Relaxed structures from a DFT study of CH3 adsorbed on Mo(110) precovered with 1.7 PhEt per nm²

They can include metastable forms and reference structures, such as a clean host or a free molecule. Learned potentials proposed many of the starting structures, and made any amorphous part.

A slab (C25H33Mo100), relaxed in rev-vdW-DF2 with the first 50 atoms held:
158
Lattice="13.6343 0 0 -4.5448 12.8545 0 0 0 25" pbc="T T F"
Mo 0 0 6
Mo 2.727 0 6
Mo 5.454 0 6
Mo 8.181 0 6
Mo 10.907 0 6
Mo -0.909 2.571 6
Mo 1.818 2.571 6
Mo 4.545 2.571 6
Mo 7.272 2.571 6
Mo 9.998 2.571 6
Mo -1.818 5.142 6
Mo 0.909 5.142 6
Mo 3.636 5.142 6
Mo 6.363 5.142 6
Mo 9.089 5.142 6
Mo -2.727 7.713 6
Mo 0 7.713 6
Mo 2.727 7.713 6
Mo 5.454 7.713 6
Mo 8.181 7.713 6
Mo -3.636 10.284 6
Mo -0.909 10.284 6
Mo 1.818 10.284 6
Mo 4.545 10.284 6
Mo 7.272 10.284 6
Mo 0.909 1.286 8.226
Mo 3.636 1.286 8.226
Mo 6.363 1.286 8.226
Mo 9.089 1.286 8.226
Mo 11.816 1.286 8.226
Mo 0 3.856 8.226
Mo 2.727 3.856 8.226
Mo 5.454 3.856 8.226
Mo 8.181 3.856 8.226
Mo 10.907 3.856 8.226
Mo -0.909 6.427 8.226
Mo 1.818 6.427 8.226
Mo 4.545 6.427 8.226
Mo 7.272 6.427 8.226
Mo 9.999 6.427 8.226
Mo -1.818 8.998 8.226
Mo 0.909 8.998 8.226
Mo 3.636 8.998 8.226
Mo 6.363 8.998 8.226
Mo 9.089 8.998 8.226
Mo -2.727 11.569 8.226
Mo 0 11.569 8.226
Mo 2.727 11.569 8.226
Mo 5.454 11.569 8.226
Mo 8.181 11.569 8.226
Mo 8.176 -0.001 10.442
Mo 1.825 2.569 10.442
Mo 9.999 2.574 10.436
Mo 0.919 5.121 10.449
Mo 3.634 5.14 10.45
Mo 6.365 5.126 10.437
Mo -2.732 7.726 10.449
Mo 8.183 7.712 10.439
Mo -3.626 10.287 10.446
Mo -4.544 12.849 10.441
Mo 2.712 0.007 10.457
Mo 10.894 0.014 10.469
Mo -0.896 2.554 10.464
Mo 4.546 2.575 10.46
Mo 7.296 2.56 10.466
Mo 9.073 5.143 10.46
Mo 11.807 5.147 10.467
Mo 0.006 7.709 10.454
Mo 2.731 7.712 10.459
Mo 5.466 7.708 10.46
Mo -0.901 10.282 10.457
Mo 1.824 10.274 10.46
Mo 4.534 10.298 10.451
Mo 7.271 10.287 10.464
Mo 0.911 12.85 10.46
Mo 11.819 1.287 12.544
Mo 3.642 1.274 12.637
Mo 6.364 1.306 12.639
Mo 10.924 3.84 12.565
Mo 5.495 3.873 12.554
Mo 8.209 3.882 12.565
Mo -0.897 6.425 12.573
Mo 4.604 6.384 12.562
Mo 1.846 6.48 12.591
Mo 3.636 8.914 12.606
Mo -1.798 8.966 12.591
Mo 0.878 9.004 12.631
Mo 6.307 9.024 12.605
Mo -2.726 11.53 12.557
Mo -0.039 11.538 12.559
Mo 8.189 11.58 12.563
Mo 0.909 1.271 12.723
Mo 9.104 1.29 12.746
Mo 0.001 3.869 12.651
Mo 2.723 3.894 12.724
Mo 7.297 6.439 12.685
Mo 9.091 8.984 12.673
Mo 5.457 11.547 12.65
Mo 2.708 11.562 12.703
Mo 10.026 6.423 12.752
C 2.103 8.147 14.366
C 7.523 8.233 14.624
H 3.097 8.533 14.737
C 6.739 0.123 14.771
C 2.415 1.262 14.767
C 7.605 1.298 14.781
C 3.242 2.463 14.778
C 0.376 2.655 14.771
C 1.196 3.859 14.794
C 8.558 5.993 14.841
H 2.047 7.096 14.759
C 9.986 8.025 14.805
C 4.185 11.51 14.785
C 5.049 12.684 14.764
C 0.975 1.342 14.932
C 2.63 3.76 14.937
C 9.906 6.564 14.923
C 7.37 6.803 14.868
H 1.324 8.711 14.937
H 6.636 8.856 14.88
C 8.816 8.864 14.854
C 2.76 11.66 14.92
C 9.041 1.161 14.953
H 5.708 0.245 15.116
H 2.873 0.332 15.122
H 4.273 2.37 15.131
H -0.654 2.75 15.132
H -2.699 8.472 15.136
H 4.616 10.57 15.137
H 6.073 12.551 15.131
H 7.176 2.234 15.154
H 0.73 4.781 15.155
H 8.458 4.958 15.191
H 6.465 6.421 15.344
H 8.873 9.85 15.32
H 3.177 4.554 15.446
H 2.179 10.88 15.41
H 12.845 0.264 15.498
H 10.999 4.796 15.494
H -1.694 6.285 15.536
H 10.843 2.12 15.6
H -3.844 12.172 15.571
H 9.406 3.139 15.68
C 0.276 0.315 15.793
C 10.945 5.863 15.778
C 9.77 2.115 15.868
C 0.391 0.62 17.292
C 10.665 5.994 17.281
C 9.603 1.764 17.352
H -0.064 1.594 17.529
H 9.696 5.542 17.542
H 1.446 0.656 17.606
H 10.003 0.761 17.567
H 8.541 1.771 17.641
H 10.633 7.052 17.585
H 11.446 5.493 17.874
H 8.971 12.705 17.892
H 10.136 2.487 17.989

A slab (C25H33Mo100), relaxed in rev-vdW-DF2 with the first 50 atoms held:
158
Lattice="13.6343 0 0 -4.5448 12.8545 0 0 0 25" pbc="T T F"
Mo 0 0 6
Mo 2.727 0 6
Mo 5.454 0 6
Mo 8.181 0 6
Mo 10.907 0 6
Mo -0.909 2.571 6
Mo 1.818 2.571 6
Mo 4.545 2.571 6
Mo 7.272 2.571 6
Mo 9.998 2.571 6
Mo -1.818 5.142 6
Mo 0.909 5.142 6
Mo 3.636 5.142 6
Mo 6.363 5.142 6
Mo 9.089 5.142 6
Mo -2.727 7.713 6
Mo 0 7.713 6
Mo 2.727 7.713 6
Mo 5.454 7.713 6
Mo 8.181 7.713 6
Mo -3.636 10.284 6
Mo -0.909 10.284 6
Mo 1.818 10.284 6
Mo 4.545 10.284 6
Mo 7.272 10.284 6
Mo 0.909 1.286 8.226
Mo 3.636 1.286 8.226
Mo 6.363 1.286 8.226
Mo 9.089 1.286 8.226
Mo 11.816 1.286 8.226
Mo 0 3.856 8.226
Mo 2.727 3.856 8.226
Mo 5.454 3.856 8.226
Mo 8.181 3.856 8.226
Mo 10.907 3.856 8.226
Mo -0.909 6.427 8.226
Mo 1.818 6.427 8.226
Mo 4.545 6.427 8.226
Mo 7.272 6.427 8.226
Mo 9.999 6.427 8.226
Mo -1.818 8.998 8.226
Mo 0.909 8.998 8.226
Mo 3.636 8.998 8.226
Mo 6.363 8.998 8.226
Mo 9.089 8.998 8.226
Mo -2.727 11.569 8.226
Mo 0 11.569 8.226
Mo 2.727 11.569 8.226
Mo 5.454 11.569 8.226
Mo 8.181 11.569 8.226
Mo -0.905 2.566 10.432
Mo 7.284 2.58 10.446
Mo 0.915 5.127 10.421
Mo 6.353 5.128 10.449
Mo 8.186 7.714 10.443
Mo 4.559 10.286 10.427
Mo 6.363 12.843 10.436
Mo 0.9 12.851 10.433
Mo 8.175 0.004 10.463
Mo 13.619 0.003 10.463
Mo 1.828 2.571 10.479
Mo 4.567 2.564 10.462
Mo 10.005 2.563 10.457
Mo -1.819 5.15 10.476
Mo 3.629 5.136 10.466
Mo 9.062 5.149 10.453
Mo 0.007 7.706 10.466
Mo 2.731 7.713 10.451
Mo 5.465 7.713 10.474
Mo 10.899 7.73 10.456
Mo -3.626 10.297 10.454
Mo -0.917 10.276 10.453
Mo 1.814 10.277 10.476
Mo 7.291 10.279 10.479
Mo -1.827 12.853 10.476
Mo 9.107 1.271 12.582
Mo 5.441 3.849 12.592
Mo 8.199 3.84 12.571
Mo 2.724 3.894 12.581
Mo 10.878 3.875 12.569
Mo -0.89 6.433 12.568
Mo 4.581 6.39 12.576
Mo 1.85 6.452 12.619
Mo -1.796 8.979 12.586
Mo 0.899 8.999 12.62
Mo 6.288 9.032 12.608
Mo 2.788 11.543 12.581
Mo -2.73 11.559 12.575
Mo 5.446 11.564 12.581
Mo 8.193 11.57 12.588
Mo 0.916 1.279 12.748
Mo 6.379 1.272 12.671
Mo 11.815 1.287 12.675
Mo 0.002 3.845 12.696
Mo 7.278 6.436 12.697
Mo 3.627 8.959 12.654
Mo 9.091 8.986 12.689
Mo 0.019 11.574 12.692
Mo 3.633 1.288 12.754
Mo 10.032 6.409 12.752
C 2.089 8.146 14.385
C 11.997 3.091 14.569
C 7.468 8.173 14.583
C 1.714 12.439 14.58
H 2.059 7.068 14.727
C 6.452 1.017 14.847
C 5.252 1.82 14.795
H 11.112 3.728 14.813
C 8.481 5.945 14.838
H 3.081 8.528 14.766
H 6.58 8.802 14.843
H 2.605 11.814 14.836
C 12.936 0.823 14.873
C 3.921 1.23 14.923
C 0.644 1.381 14.932
C 11.788 1.671 14.865
C 0.79 2.827 14.862
C -0.338 3.725 14.863
C 9.807 6.539 14.938
C 7.277 6.74 14.87
C 9.918 7.986 14.89
C 8.753 8.816 14.87
C 0.427 11.796 14.864
C -0.733 12.636 14.885
H 1.322 8.658 15.008
H 5.34 2.865 15.133
H 8.561 0.986 15.238
H 1.741 3.247 15.216
H 8.396 4.904 15.181
H -2.771 8.422 15.234
H -1.667 12.194 15.25
H 8.271 12.644 15.221
H 10.856 1.336 15.324
H -0.928 5.765 15.259
H 5.182 6.778 15.35
H 8.779 9.802 15.339
H 10.592 5.976 15.446
H 0.401 10.833 15.377
H 1.404 0.803 15.459
H 3.172 1.8 15.475
H 7.786 2.561 15.503
C 7.648 1.474 15.646
H 5.967 5.213 15.611
C -0.287 4.978 15.71
H 0.741 5.379 15.679
C 6.111 6.303 15.728
C 7.528 1.148 17.141
H 11.885 4.358 17.215
C -0.714 4.731 17.163
C 6.307 6.655 17.209
H 7.428 0.063 17.3
H 6.423 7.741 17.343
H 6.641 1.635 17.576
H -0.065 3.978 17.636
H 7.209 6.169 17.61
H 8.415 1.493 17.694
H -0.657 5.656 17.755
H 5.445 6.327 17.81

A slab (C25H33Mo100), relaxed in rev-vdW-DF2 with the first 50 atoms held:
158
Lattice="13.6343 0 0 -4.5448 12.8545 0 0 0 25" pbc="T T F"
Mo 0 0 6
Mo 2.727 0 6
Mo 5.454 0 6
Mo 8.181 0 6
Mo 10.907 0 6
Mo -0.909 2.571 6
Mo 1.818 2.571 6
Mo 4.545 2.571 6
Mo 7.272 2.571 6
Mo 9.998 2.571 6
Mo -1.818 5.142 6
Mo 0.909 5.142 6
Mo 3.636 5.142 6
Mo 6.363 5.142 6
Mo 9.089 5.142 6
Mo -2.727 7.713 6
Mo 0 7.713 6
Mo 2.727 7.713 6
Mo 5.454 7.713 6
Mo 8.181 7.713 6
Mo -3.636 10.284 6
Mo -0.909 10.284 6
Mo 1.818 10.284 6
Mo 4.545 10.284 6
Mo 7.272 10.284 6
Mo 0.909 1.286 8.226
Mo 3.636 1.286 8.226
Mo 6.363 1.286 8.226
Mo 9.089 1.286 8.226
Mo 11.816 1.286 8.226
Mo 0 3.856 8.226
Mo 2.727 3.856 8.226
Mo 5.454 3.856 8.226
Mo 8.181 3.856 8.226
Mo 10.907 3.856 8.226
Mo -0.909 6.427 8.226
Mo 1.818 6.427 8.226
Mo 4.545 6.427 8.226
Mo 7.272 6.427 8.226
Mo 9.999 6.427 8.226
Mo -1.818 8.998 8.226
Mo 0.909 8.998 8.226
Mo 3.636 8.998 8.226
Mo 6.363 8.998 8.226
Mo 9.089 8.998 8.226
Mo -2.727 11.569 8.226
Mo 0 11.569 8.226
Mo 2.727 11.569 8.226
Mo 5.454 11.569 8.226
Mo 8.181 11.569 8.226
Mo 0.002 0.002 10.446
Mo 4.539 2.57 10.441
Mo 9.997 2.57 10.424
Mo -1.816 5.145 10.438
Mo 6.367 5.141 10.437
Mo 1.821 10.278 10.445
Mo 7.275 10.278 10.441
Mo 2.728 -0.001 10.454
Mo 5.445 0.006 10.46
Mo 8.181 0.001 10.453
Mo 1.813 2.563 10.465
Mo 7.26 2.583 10.469
Mo 12.701 2.58 10.462
Mo 0.902 5.139 10.454
Mo 3.647 5.132 10.458
Mo 9.107 5.126 10.458
Mo -2.72 7.711 10.457
Mo 0.009 7.706 10.455
Mo 2.722 7.716 10.451
Mo 5.451 7.72 10.452
Mo 8.173 7.709 10.46
Mo -0.905 10.277 10.454
Mo 4.564 10.286 10.458
Mo 9.987 10.299 10.457
Mo 6.378 12.848 10.47
Mo 0.871 1.272 12.549
Mo 11.808 1.286 12.542
Mo 8.186 3.847 12.539
Mo 4.591 6.426 12.537
Mo 9.093 1.287 12.565
Mo 0.006 3.866 12.64
Mo 2.717 3.886 12.64
Mo 7.277 6.386 12.55
Mo 9.987 6.433 12.635
Mo 1.88 6.47 12.588
Mo -1.804 9.036 12.554
Mo 0.895 9.023 12.636
Mo 3.587 8.959 12.592
Mo 9.098 8.995 12.64
Mo 0.031 11.53 12.569
Mo -2.686 11.567 12.56
Mo 2.708 11.575 12.581
Mo 3.629 1.27 12.716
Mo 6.372 1.273 12.658
Mo 10.895 3.842 12.731
Mo 5.459 3.858 12.731
Mo -0.91 6.439 12.711
Mo 6.327 8.993 12.725
Mo 5.43 11.572 12.656
Mo 8.193 11.573 12.722
C 2.099 8.154 14.375
H 2.062 7.08 14.722
C 5.123 1.254 14.79
C 5.968 2.444 14.773
C 3.108 2.691 14.773
C -1.248 3.825 14.778
C 3.958 3.88 14.761
C -0.394 5.006 14.78
C 10.384 5.27 14.766
C 11.234 6.455 14.775
H 3.081 8.543 14.761
C 7.854 8.975 14.777
C 8.71 10.156 14.764
C 5.854 10.435 14.79
C 6.715 11.611 14.769
C 3.695 1.385 14.934
C 5.395 3.768 14.937
C 10.95 3.944 14.942
C -0.972 6.321 14.921
C 6.426 9.117 14.936
C 8.152 11.486 14.93
H 1.321 8.69 14.97
H 5.567 0.32 15.145
H 6.994 2.328 15.139
H 2.077 2.804 15.122
H -0.81 2.89 15.142
H 3.516 4.816 15.123
H 0.634 4.889 15.135
H 9.357 5.388 15.131
H 10.799 7.395 15.129
H 8.288 8.035 15.133
H 9.739 10.036 15.122
H 6.279 12.549 15.129
H 4.83 10.567 15.15
H 3.132 0.594 15.429
H -0.41 7.106 15.428
H 13.106 0.654 15.507
H 7.182 4.789 15.533
H 5.862 8.34 15.453
H 10.582 1.931 15.575
H 9.152 2.962 15.568
H 5.727 5.788 15.568
H -3.668 12.438 15.555
C 10.228 2.949 15.822
C 6.11 4.778 15.807
C 8.886 12.49 15.791
C 10.424 3.229 17.317
C 5.953 4.487 17.305
C 8.659 12.264 17.291
H 7.591 12.35 17.543
H 11.49 3.189 17.588
H 6.366 3.499 17.558
H 10.047 4.229 17.582
H 4.891 4.493 17.597
H 8.997 11.261 17.593
H 0.122 0.15 17.89
H 9.888 2.488 17.93
H 6.478 5.242 17.911

A slab (C25H33Mo100), relaxed in rev-vdW-DF2 with the first 50 atoms held:
158
Lattice="13.6343 0 0 -4.5448 12.8545 0 0 0 25" pbc="T T F"
Mo 0 0 6
Mo 2.727 0 6
Mo 5.454 0 6
Mo 8.181 0 6
Mo 10.907 0 6
Mo -0.909 2.571 6
Mo 1.818 2.571 6
Mo 4.545 2.571 6
Mo 7.272 2.571 6
Mo 9.998 2.571 6
Mo -1.818 5.142 6
Mo 0.909 5.142 6
Mo 3.636 5.142 6
Mo 6.363 5.142 6
Mo 9.089 5.142 6
Mo -2.727 7.713 6
Mo 0 7.713 6
Mo 2.727 7.713 6
Mo 5.454 7.713 6
Mo 8.181 7.713 6
Mo -3.636 10.284 6
Mo -0.909 10.284 6
Mo 1.818 10.284 6
Mo 4.545 10.284 6
Mo 7.272 10.284 6
Mo 0.909 1.286 8.226
Mo 3.636 1.286 8.226
Mo 6.363 1.286 8.226
Mo 9.089 1.286 8.226
Mo 11.816 1.286 8.226
Mo 0 3.856 8.226
Mo 2.727 3.856 8.226
Mo 5.454 3.856 8.226
Mo 8.181 3.856 8.226
Mo 10.907 3.856 8.226
Mo -0.909 6.427 8.226
Mo 1.818 6.427 8.226
Mo 4.545 6.427 8.226
Mo 7.272 6.427 8.226
Mo 9.999 6.427 8.226
Mo -1.818 8.998 8.226
Mo 0.909 8.998 8.226
Mo 3.636 8.998 8.226
Mo 6.363 8.998 8.226
Mo 9.089 8.998 8.226
Mo -2.727 11.569 8.226
Mo 0 11.569 8.226
Mo 2.727 11.569 8.226
Mo 5.454 11.569 8.226
Mo 8.181 11.569 8.226
Mo 10.904 0.009 10.439
Mo -0.912 2.586 10.442
Mo 4.535 2.572 10.435
Mo 0.922 5.117 10.448
Mo 9.077 5.135 10.447
Mo 6.362 5.155 10.442
Mo 2.717 7.714 10.449
Mo 10.901 7.72 10.443
Mo -0.907 10.3 10.448
Mo 4.545 10.285 10.426
Mo -1.84 12.852 10.448
Mo 5.438 0.007 10.458
Mo 13.623 0.018 10.472
Mo 1.822 2.558 10.468
Mo 7.277 2.57 10.478
Mo 10.011 2.572 10.463
Mo 3.645 5.139 10.461
Mo 11.799 5.153 10.472
Mo -0.006 7.717 10.469
Mo 5.445 7.725 10.464
Mo 8.185 7.697 10.456
Mo -3.616 10.282 10.453
Mo 1.818 10.289 10.465
Mo 7.276 10.281 10.478
Mo 3.649 12.835 10.457
Mo 0.891 1.313 12.587
Mo 6.378 1.268 12.582
Mo -0.024 3.868 12.578
Mo 8.184 3.877 12.572
Mo 10.891 3.864 12.588
Mo -0.873 6.407 12.588
Mo 4.574 6.41 12.569
Mo 7.265 6.437 12.584
Mo 1.819 6.481 12.628
Mo 0.899 9.033 12.616
Mo 3.61 8.963 12.614
Mo 6.316 8.988 12.578
Mo -2.735 11.582 12.581
Mo 0.005 11.565 12.58
Mo 2.699 11.586 12.585
Mo 8.201 11.554 12.573
Mo 3.623 1.298 12.683
Mo 11.791 1.285 12.696
Mo 2.685 3.905 12.74
Mo 5.431 3.856 12.688
Mo 10.002 6.449 12.701
Mo -1.823 8.996 12.692
Mo 9.045 9.02 12.749
Mo 5.436 11.571 12.692
Mo 9.057 1.309 12.757
C 2.088 8.171 14.38
C 5.245 2.119 14.58
C -2.026 7.271 14.586
C 7.005 12.287 14.582
H 2.045 7.1 14.739
H 3.103 8.537 14.718
H 6.13 1.49 14.838
H -1.137 6.648 14.848
C 9.158 7.462 14.825
H 7.894 11.661 14.834
C 4.565 12.511 14.838
C 11.732 0.857 14.877
C 9.235 1.104 14.946
C 3.963 1.47 14.87
C 10.565 1.68 14.915
C 2.794 2.292 14.885
C 5.424 3.555 14.863
C 2.894 3.74 14.932
C 4.215 4.342 14.851
C 10.323 6.601 14.865
C -1.863 8.695 14.878
C 9.268 8.913 14.928
C -3.041 9.507 14.87
C 5.714 11.637 14.867
H 1.365 8.719 15.023
H 1.851 1.849 15.227
H 7.545 3.618 15.214
H 4.3 5.384 15.193
H 8.214 7.032 15.188
H -2.951 10.549 15.202
H 3.609 12.082 15.175
H 3.943 0.482 15.333
H 12.654 1.203 15.35
H 10.668 2.705 15.278
H -0.951 9.066 15.348
H 6.348 9.612 15.264
H 2.087 4.304 15.405
H 8.477 9.458 15.446
H 8.444 1.656 15.458
H 11.177 4.751 15.497
H 9.408 4.814 15.631
H 6.689 5.122 15.582
H 4.661 9.948 15.65
C 6.614 4.022 15.668
C 5.676 10.379 15.705
C 10.329 5.401 15.786
C 6.544 3.61 17.145
H 6.497 2.515 17.25
C 6.064 10.632 17.168
H 7.086 11.033 17.245
C 10.459 5.795 17.264
H -2.252 6.369 17.439
H 5.646 4.031 17.624
H 9.61 6.422 17.578
H 5.383 11.363 17.63
H 7.427 3.967 17.697
H 6.019 9.702 17.755
H 10.484 4.904 17.91

A slab (C24H30Mo100), relaxed in rev-vdW-DF2 with the first 50 atoms held:
154
Lattice="13.6343 0 0 -4.5448 12.8545 0 0 0 25" pbc="T T F"
Mo 0 0 6
Mo 2.727 0 6
Mo 5.454 0 6
Mo 8.181 0 6
Mo 10.907 0 6
Mo -0.909 2.571 6
Mo 1.818 2.571 6
Mo 4.545 2.571 6
Mo 7.272 2.571 6
Mo 9.998 2.571 6
Mo -1.818 5.142 6
Mo 0.909 5.142 6
Mo 3.636 5.142 6
Mo 6.363 5.142 6
Mo 9.089 5.142 6
Mo -2.727 7.713 6
Mo 0 7.713 6
Mo 2.727 7.713 6
Mo 5.454 7.713 6
Mo 8.181 7.713 6
Mo -3.636 10.284 6
Mo -0.909 10.284 6
Mo 1.818 10.284 6
Mo 4.545 10.284 6
Mo 7.272 10.284 6
Mo 0.909 1.286 8.226
Mo 3.636 1.286 8.226
Mo 6.363 1.286 8.226
Mo 9.089 1.286 8.226
Mo 11.816 1.286 8.226
Mo 0 3.856 8.226
Mo 2.727 3.856 8.226
Mo 5.454 3.856 8.226
Mo 8.181 3.856 8.226
Mo 10.907 3.856 8.226
Mo -0.909 6.427 8.226
Mo 1.818 6.427 8.226
Mo 4.545 6.427 8.226
Mo 7.272 6.427 8.226
Mo 9.999 6.427 8.226
Mo -1.818 8.998 8.226
Mo 0.909 8.998 8.226
Mo 3.636 8.998 8.226
Mo 6.363 8.998 8.226
Mo 9.089 8.998 8.226
Mo -2.727 11.569 8.226
Mo 0 11.569 8.226
Mo 2.727 11.569 8.226
Mo 5.454 11.569 8.226
Mo 8.181 11.569 8.226
Mo -0.905 2.564 10.43
Mo 7.283 2.583 10.447
Mo 0.912 5.135 10.429
Mo 2.729 7.71 10.449
Mo 8.187 7.712 10.444
Mo 4.55 10.283 10.431
Mo 6.364 12.844 10.434
Mo 0.902 12.853 10.434
Mo 8.176 0.008 10.463
Mo 13.621 0.002 10.461
Mo 1.827 2.573 10.476
Mo 4.567 2.566 10.464
Mo 10.005 2.564 10.456
Mo 3.634 5.139 10.466
Mo 6.348 5.131 10.457
Mo 9.062 5.149 10.452
Mo 11.811 5.147 10.472
Mo 0.002 7.709 10.459
Mo 5.464 7.707 10.472
Mo 10.9 7.729 10.459
Mo -3.624 10.295 10.455
Mo -0.914 10.274 10.454
Mo 1.812 10.286 10.468
Mo 7.291 10.279 10.477
Mo -1.826 12.852 10.476
Mo 9.105 1.274 12.582
Mo 8.195 3.845 12.57
Mo 2.722 3.878 12.58
Mo 5.43 3.86 12.589
Mo 10.877 3.88 12.568
Mo -0.874 6.432 12.575
Mo 1.813 6.425 12.589
Mo 4.519 6.443 12.598
Mo -1.791 8.985 12.587
Mo 0.937 8.99 12.593
Mo 3.632 8.986 12.616
Mo 6.299 9.039 12.605
Mo 2.798 11.526 12.598
Mo -2.726 11.557 12.576
Mo 5.452 11.57 12.579
Mo 8.198 11.572 12.588
Mo 0.916 1.276 12.75
Mo 6.383 1.271 12.669
Mo 11.816 1.287 12.671
Mo -0.007 3.837 12.696
Mo 7.269 6.436 12.69
Mo 9.094 8.984 12.688
Mo 0.018 11.579 12.686
Mo 3.636 1.286 12.751
Mo 10.031 6.407 12.751
C 12.012 3.11 14.579
C 7.464 8.17 14.583
C 1.721 12.438 14.583
C 6.457 1.016 14.848
C 5.258 1.817 14.795
C 0.807 2.834 14.846
H 11.132 3.75 14.827
C 8.477 5.939 14.823
H 6.578 8.799 14.846
H 2.609 11.81 14.84
C 12.945 0.837 14.873
C 3.929 1.225 14.924
C 0.655 1.388 14.931
C 11.799 1.688 14.861
C -0.32 3.737 14.864
C 9.804 6.533 14.936
C 7.272 6.736 14.862
C 9.914 7.978 14.901
C 8.751 8.808 14.874
C 0.434 11.794 14.862
C -0.725 12.632 14.895
H 5.345 2.863 15.131
H 1.761 3.252 15.195
H 8.389 4.897 15.165
H -2.776 8.413 15.248
H 8.275 12.659 15.222
H 8.564 0.977 15.255
H 10.867 1.354 15.318
H -0.918 5.772 15.26
H 8.778 9.797 15.336
H 0.412 10.814 15.343
H -1.659 12.189 15.256
H 10.585 5.967 15.448
H 5.179 6.781 15.36
H 1.41 0.811 15.465
H 3.178 1.796 15.471
H 7.796 2.562 15.491
C 7.652 1.477 15.649
H 5.956 5.207 15.587
H 0.771 5.418 15.618
C -0.248 4.999 15.694
C 6.108 6.293 15.72
C 7.515 1.175 17.147
C -0.618 4.761 17.164
C 6.32 6.618 17.206
H 7.402 0.094 17.322
H 11.989 4.373 17.258
H 6.446 7.701 17.357
H 6.63 1.678 17.566
H 0.059 4.023 17.621
H 7.222 6.118 17.591
H 8.401 1.52 17.702
H -0.552 5.693 17.744
H 5.461 6.288 17.807
